Fr2Na3Br4Cl (C2/m)

This crystal was modelled from Fr2Na3Br5 (C2/m; itself a constructed crystal) by replacing 20% of the Br by Cl in an ordered pattern.

Method
Structure relaxed by r2SCAN in our DFT code. Also run on that structure: the hybrid HSE06 (our DFT code) and the hybrid DD-r2SCANH (VASP). Relaxed separately: PBEsol (our DFT code).

Computing times, on virtual CPUs of a shared Intel Xeon server
Method | k-points | One run
r2SCAN (our DFT code) | 6×6×6 | 2.7 min on 2 CPUs
PBEsol (our DFT code) | 6×6×6 | 3.5 min on 1 CPU
HSE06 (our DFT code) | 3×3×3 | 65 s on 2 CPUs
DD-r2SCANH (VASP) | 3×3×3 | not given
One run is the wall time to compute the 10-atom cell from scratch, at fixed geometry with those k-points, plus any analysis of its bands, orbitals and charges, which differs between methods. One run of DD-r2SCANH (VASP) leaves out the run for its permittivity.

The formation energy's elemental references include the Br2 molecule. DD-r2SCANH is a dielectric-dependent global hybrid on r2SCAN, whose share of exact exchange is 1/ε∞. By the cell's electronic permittivity in r2SCAN, 1/ε∞ is 38.2%.

Properties
Band gap (eV): r2SCAN gives 4.49, HSE06 gives 5.01, PBEsol gives 3.81, DD-r2SCANH gives 6.87
Formation energy (eV/atom): r2SCAN gives −1.963, PBEsol gives −1.740
Volume per atom (Å³): r2SCAN gives 35.16, PBEsol gives 34.04
Mean static permittivity: r2SCAN gives 6.1, PBEsol gives 6.4
Bulk modulus (GPa): PBEsol gives 17
Harmonic-mean electron mass (m_e): r2SCAN gives 0.346, PBEsol gives 0.322
Long-wavelength refractive index: r2SCAN gives 1.62, PBEsol gives 1.69
Shear modulus (GPa): PBEsol gives 8

In r2SCAN the gap is direct; the valence edge is mainly Br p.

Stability
At 0 K, r2SCAN finds no imaginary vibration at the zone centre.

Structure
data_Fr2Na3Br4Cl
_symmetry_space_group_name_H-M 'C2/m'
_symmetry_Int_Tables_number 12
_cell_length_a 15.872
_cell_length_b 4.736
_cell_length_c 11.325
_cell_angle_alpha 90
_cell_angle_beta 124.31
_cell_angle_gamma 90
loop_
_atom_site_label
_atom_site_fract_x
_atom_site_fract_y
_atom_site_fract_z
Na1 0 0 0
Na2 0.6117 0 0.3815
Cl1 0 0.5 0.5
Br1 0.1838 0 0.3212
Br2 0.4241 0 0.0894
Fr1 0.1704 0 0.7583

Fr has 5 Br at 3.64 to 3.76 and 2 Cl at 3.54 Å.